Relaxed point defects in LaMgIn (P-62m)

Each is one defect in a periodic cell, named by the atoms that it adds and removes. Nearby atoms may have rearranged, and its site needn't be the most stable one. Unless it was free, the lattice is the bulk crystal's, which may come from another functional.

One interstitial H atom (HIn3La3Mg3), relaxed in r2SCAN with the lattice free:
10
Lattice="0 0 4.8414 3.9326 6.8114 0 -7.8651 0 0" pbc="T T T"
Mg -5.914 0.039 2.334
Mg -0.902 1.633 2.334
In -3.868 2.283 2.334
In 0.064 4.553 2.334
Mg -4.789 5.176 2.334
In -7.801 0.012 4.755
La -3.29 0 4.755
La -6.134 2.923 4.755
La -2.181 3.925 4.755
H 0.064 4.553 4.755
